Relaxed structures from a DFT study of NiB (Cmcm)

They can include metastable forms and reference structures, such as a clean host or a free molecule. Learned potentials proposed many of the starting structures, and made any amorphous part.

A crystal (NiB), relaxed in rev-vdW-DF2:
{"group": "Cmcm", "cell": {"a": 2.942, "b": 7.338, "c": 2.974}, "sites": [["B", "4c", 0, 0.4329, 0.25], ["Ni", "4c", 0, 0.1474, 0.25]]}
